Relaxed structures: P42/mnm RuO2(100) on Pnma MoO3(100)

6 cells of RuO2(100) on 6 of MoO3(100), with [01-2] along [001]; the film is strained by +2.5% and +1.0% in the plane and −2.3% along its normal. The learned potential PET-MAD placed the film on the substrate, for up to three pairs of terminations. DFT then relaxed up to 6 Å on each side of the interface, with the rest of the substrate held and the rest of the film rigid, and the same atoms of each slab alone.

The interface (36 Mo, 180 O and 36 Ru atoms), relaxed in r2SCAN+rVV10:
252
Lattice="0 7.8029 0 -11.0606 0 0 0 0 48" pbc="T T F"
O -10.141 0.112 6.528
O -6.455 0.112 6.528
O -2.768 0.112 6.528
O -10.141 4.014 6.528
O -6.455 4.014 6.528
O -2.768 4.014 6.528
Mo -10.141 0.282 8.185
Mo -6.454 0.282 8.185
Mo -2.768 0.282 8.185
Mo -10.141 4.184 8.185
Mo -6.454 4.184 8.185
Mo -2.768 4.184 8.185
O -10.143 2.015 8.401
O -6.456 2.015 8.401
O -2.769 2.015 8.401
O -10.143 5.917 8.401
O -6.456 5.917 8.401
O -2.769 5.917 8.401
O -8.299 3.886 8.726
O -4.612 3.886 8.726
O -0.925 3.886 8.726
O -8.299 7.787 8.726
O -4.612 7.787 8.726
O -0.925 7.787 8.726
O -10.143 0.001 10.563
O -6.456 0.001 10.563
O -2.77 0.001 10.563
O -10.143 3.903 10.563
O -6.456 3.903 10.563
O -2.77 3.903 10.563
O -8.3 1.88 10.862
O -4.614 1.88 10.862
O -0.927 1.88 10.862
O -8.3 5.781 10.862
O -4.614 5.781 10.862
O -0.927 5.781 10.862
Mo -8.297 3.609 11.09
Mo -4.61 3.609 11.09
Mo -0.923 3.609 11.09
Mo -8.297 7.51 11.09
Mo -4.61 7.51 11.09
Mo -0.923 7.51 11.09
O -8.296 3.767 12.755
O -4.609 3.767 12.755
O -0.922 3.767 12.755
O -8.296 7.669 12.755
O -4.609 7.669 12.755
O -0.922 7.669 12.755
O -10.139 1.817 13.35
O -6.452 1.817 13.35
O -2.765 1.817 13.35
O -10.139 5.718 13.35
O -6.452 5.718 13.35
O -2.765 5.718 13.35
Mo -10.139 1.651 15.016
Mo -6.452 1.651 15.016
Mo -2.765 1.651 15.016
Mo -10.139 5.553 15.016
Mo -6.452 5.553 15.016
Mo -2.765 5.553 15.016
O -10.139 3.819 15.238
O -6.452 3.819 15.238
O -2.765 3.819 15.238
O -10.139 7.721 15.238
O -6.452 7.721 15.238
O -2.765 7.721 15.238
O -8.296 1.95 15.546
O -4.609 1.95 15.546
O -0.922 1.95 15.546
O -8.296 5.852 15.546
O -4.609 5.852 15.546
O -0.922 5.852 15.546
O -10.139 1.951 17.367
O -6.452 1.951 17.367
O -2.765 1.951 17.367
O -10.139 5.853 17.367
O -6.452 5.853 17.367
O -2.765 5.853 17.367
O -8.296 0.082 17.675
O -4.609 0.082 17.675
O -0.922 0.082 17.675
O -8.296 3.984 17.675
O -4.609 3.984 17.675
O -0.922 3.984 17.675
Mo -8.296 2.25 17.897
Mo -4.609 2.25 17.897
Mo -0.922 2.25 17.897
Mo -8.296 6.152 17.897
Mo -4.609 6.152 17.897
Mo -0.922 6.152 17.897
O -8.296 2.085 19.563
O -4.609 2.085 19.563
O -0.922 2.085 19.563
O -8.296 5.986 19.563
O -4.609 5.986 19.563
O -0.922 5.986 19.563
O -10.139 0.134 20.158
O -6.452 0.134 20.158
O -2.765 0.134 20.158
O -10.139 4.035 20.158
O -6.452 4.035 20.158
O -2.765 4.035 20.158
Mo -10.132 0.298 21.82
Mo -6.463 0.301 21.819
Mo -2.771 0.309 21.819
Mo -10.144 4.202 21.82
Mo -6.453 4.205 21.82
Mo -2.762 4.203 21.819
O -10.128 2.029 22.047
O -6.472 2.032 22.04
O -2.765 2.038 22.037
O -10.147 5.932 22.045
O -6.448 5.936 22.044
O -2.769 5.934 22.036
O -4.623 0.026 22.35
O -0.917 0.009 22.344
O -8.302 3.921 22.355
O -4.606 3.896 22.353
O -0.922 3.901 22.355
O -8.296 7.792 22.37
O -2.773 0 24.102
O -6.461 3.896 24.135
O -6.459 0.007 24.237
O -10.143 3.902 24.208
O -2.769 3.896 24.196
O -10.147 7.793 24.2
O -4.62 5.79 24.43
O -8.309 1.874 24.493
O -0.924 1.877 24.481
O -0.928 5.757 24.502
O -4.613 1.885 24.574
O -8.295 5.79 24.554
Mo -8.291 3.613 24.705
Mo -4.622 3.635 24.701
Mo -0.926 3.606 24.733
Mo -4.599 7.517 24.699
Mo -0.945 7.502 24.673
Mo -8.306 7.53 24.755
O -4.706 3.905 26.347
O -1.095 7.687 26.321
O -0.934 3.723 26.404
O -8.194 3.758 26.366
O -4.43 7.614 26.36
O -8.353 7.715 26.419
O -3.814 2.736 28.621
O -9.389 2.755 28.642
O -7.535 5.381 28.639
O -1.997 5.377 28.632
O -5.743 0.191 28.679
O -0.137 0.168 28.671
Ru -9.821 1.137 29.536
Ru -4.303 1.135 29.522
Ru -7.992 3.74 29.515
Ru -2.446 3.734 29.51
Ru -6.159 6.345 29.535
Ru -0.611 6.336 29.535
O -6.263 4.471 30.344
O -4.418 7.072 30.348
O -8.102 1.873 30.358
O -2.572 1.869 30.353
O -0.73 4.473 30.356
O -9.945 7.068 30.372
O -10.908 1.895 30.877
O -5.378 1.896 30.872
O -9.065 4.498 30.871
O -3.535 4.496 30.855
O -7.225 7.1 30.885
O -1.694 7.101 30.871
Ru -6.995 1.091 31.719
Ru -1.468 1.088 31.715
Ru -10.681 3.687 31.717
Ru -5.15 3.688 31.707
Ru -8.837 6.285 31.724
Ru -3.309 6.286 31.708
O -8.619 0.282 32.579
O -3.092 0.28 32.572
O -6.773 2.885 32.575
O -1.247 2.883 32.575
O -10.463 5.481 32.577
O -4.933 5.483 32.568
O -5.855 0.281 33.048
O -0.327 0.281 33.045
O -9.543 2.882 33.048
O -4.013 2.885 33.044
O -2.171 5.483 33.045
O -7.697 5.481 33.051
Ru -9.777 1.094 33.91
Ru -4.246 1.094 33.909
Ru -7.931 3.694 33.91
Ru -2.403 3.695 33.908
Ru -6.087 6.295 33.909
Ru -0.56 6.296 33.909
O -8.159 1.906 34.765
O -2.628 1.906 34.765
O -6.315 4.506 34.765
O -0.785 4.506 34.765
O -10.002 7.107 34.765
O -4.472 7.107 34.765
O -10.927 1.903 35.217
O -5.397 1.903 35.217
O -9.084 4.504 35.217
O -3.553 4.504 35.217
O -7.24 7.105 35.217
O -1.71 7.105 35.217
Ru -7.003 1.099 36.085
Ru -1.472 1.099 36.085
Ru -10.69 3.7 36.085
Ru -5.159 3.7 36.085
Ru -8.846 6.301 36.085
Ru -3.316 6.301 36.085
O -8.614 0.284 36.944
O -3.084 0.284 36.944
O -6.771 2.885 36.944
O -1.24 2.885 36.944
O -10.457 5.486 36.944
O -4.927 5.486 36.944
O -5.851 0.284 37.416
O -0.32 0.284 37.416
O -9.538 2.885 37.416
O -4.007 2.885 37.416
O -7.694 5.486 37.416
O -2.164 5.486 37.416
Ru -9.764 1.092 38.275
Ru -4.234 1.092 38.275
Ru -7.921 3.693 38.275
Ru -2.391 3.693 38.275
Ru -6.078 6.294 38.275
Ru -0.547 6.294 38.275
O -8.155 1.907 39.141
O -2.625 1.907 39.141
O -6.312 4.508 39.141
O -0.782 4.508 39.141
O -9.999 7.109 39.141
O -4.469 7.109 39.141
O -10.887 1.886 39.629
O -5.356 1.886 39.629
O -9.043 4.487 39.629
O -3.513 4.487 39.629
O -7.2 7.088 39.629
O -1.669 7.088 39.629
Ru -7.067 1.143 40.471
Ru -1.537 1.143 40.471
Ru -10.754 3.744 40.471
Ru -5.224 3.744 40.471
Ru -8.911 6.345 40.471
Ru -3.38 6.345 40.471
O -8.449 0.168 41.374
O -2.919 0.168 41.374
O -6.606 2.769 41.374
O -1.075 2.769 41.374
O -10.292 5.37 41.374
O -4.762 5.37 41.374

The strained slab of P42/mnm RuO2(100) alone (72 O and 36 Ru atoms), relaxed in r2SCAN+rVV10:
108
Lattice="0 7.8029 0 -11.0606 0 0 0 0 25.92" pbc="T T F"
O -5.693 0.132 6.584
O -0.163 0.132 6.583
O -9.38 2.733 6.584
O -3.85 2.733 6.584
O -7.537 5.334 6.584
O -2.006 5.334 6.583
Ru -9.851 1.115 7.496
Ru -4.321 1.115 7.496
Ru -8.008 3.716 7.496
Ru -2.477 3.716 7.496
Ru -6.164 6.317 7.496
Ru -0.634 6.317 7.496
O -8.136 1.856 8.334
O -2.606 1.856 8.334
O -6.293 4.457 8.335
O -0.763 4.457 8.335
O -9.98 7.058 8.335
O -4.45 7.058 8.335
O -10.939 1.882 8.83
O -5.409 1.882 8.83
O -9.096 4.483 8.83
O -3.565 4.483 8.83
O -7.252 7.084 8.83
O -1.722 7.084 8.83
Ru -7.018 1.068 9.683
Ru -1.488 1.068 9.683
Ru -10.705 3.668 9.683
Ru -5.175 3.668 9.683
Ru -8.861 6.27 9.683
Ru -3.331 6.269 9.683
O -8.638 0.26 10.547
O -3.108 0.26 10.546
O -6.795 2.861 10.546
O -1.264 2.861 10.547
O -10.482 5.462 10.546
O -4.952 5.462 10.546
O -5.876 0.261 11.011
O -0.345 0.261 11.011
O -9.562 2.862 11.011
O -4.032 2.862 11.011
O -7.719 5.463 11.011
O -2.189 5.463 11.011
Ru -9.796 1.074 11.876
Ru -4.266 1.074 11.876
Ru -7.953 3.675 11.876
Ru -2.422 3.675 11.876
Ru -6.109 6.276 11.876
Ru -0.579 6.276 11.876
O -8.178 1.887 12.732
O -2.648 1.887 12.732
O -6.335 4.487 12.732
O -0.805 4.487 12.732
O -10.022 7.088 12.732
O -4.492 7.088 12.732
O -10.947 1.884 13.183
O -5.417 1.884 13.183
O -9.104 4.485 13.183
O -3.573 4.485 13.183
O -7.26 7.086 13.183
O -1.73 7.086 13.183
Ru -7.023 1.08 14.051
Ru -1.493 1.08 14.051
Ru -10.71 3.681 14.051
Ru -5.179 3.681 14.051
Ru -8.866 6.282 14.051
Ru -3.336 6.282 14.051
O -8.634 0.265 14.91
O -3.104 0.265 14.91
O -6.791 2.866 14.91
O -1.26 2.866 14.91
O -10.477 5.467 14.91
O -4.947 5.467 14.91
O -5.871 0.265 15.382
O -0.34 0.265 15.382
O -9.558 2.866 15.382
O -4.027 2.866 15.382
O -7.714 5.467 15.382
O -2.184 5.467 15.382
Ru -9.784 1.073 16.241
Ru -4.254 1.073 16.241
Ru -7.941 3.674 16.241
Ru -2.411 3.674 16.241
Ru -6.098 6.275 16.241
Ru -0.567 6.275 16.241
O -8.175 1.888 17.107
O -2.645 1.888 17.107
O -6.332 4.489 17.107
O -0.802 4.489 17.107
O -10.019 7.09 17.107
O -4.489 7.09 17.107
O -10.907 1.867 17.596
O -5.376 1.867 17.596
O -9.063 4.468 17.596
O -3.533 4.468 17.596
O -7.22 7.069 17.596
O -1.689 7.069 17.596
Ru -7.087 1.124 18.437
Ru -1.557 1.124 18.437
Ru -10.774 3.725 18.437
Ru -5.244 3.725 18.437
Ru -8.931 6.326 18.437
Ru -3.4 6.326 18.437
O -8.469 0.149 19.34
O -2.939 0.149 19.34
O -6.625 2.75 19.34
O -1.095 2.75 19.34
O -10.312 5.351 19.34
O -4.782 5.351 19.34
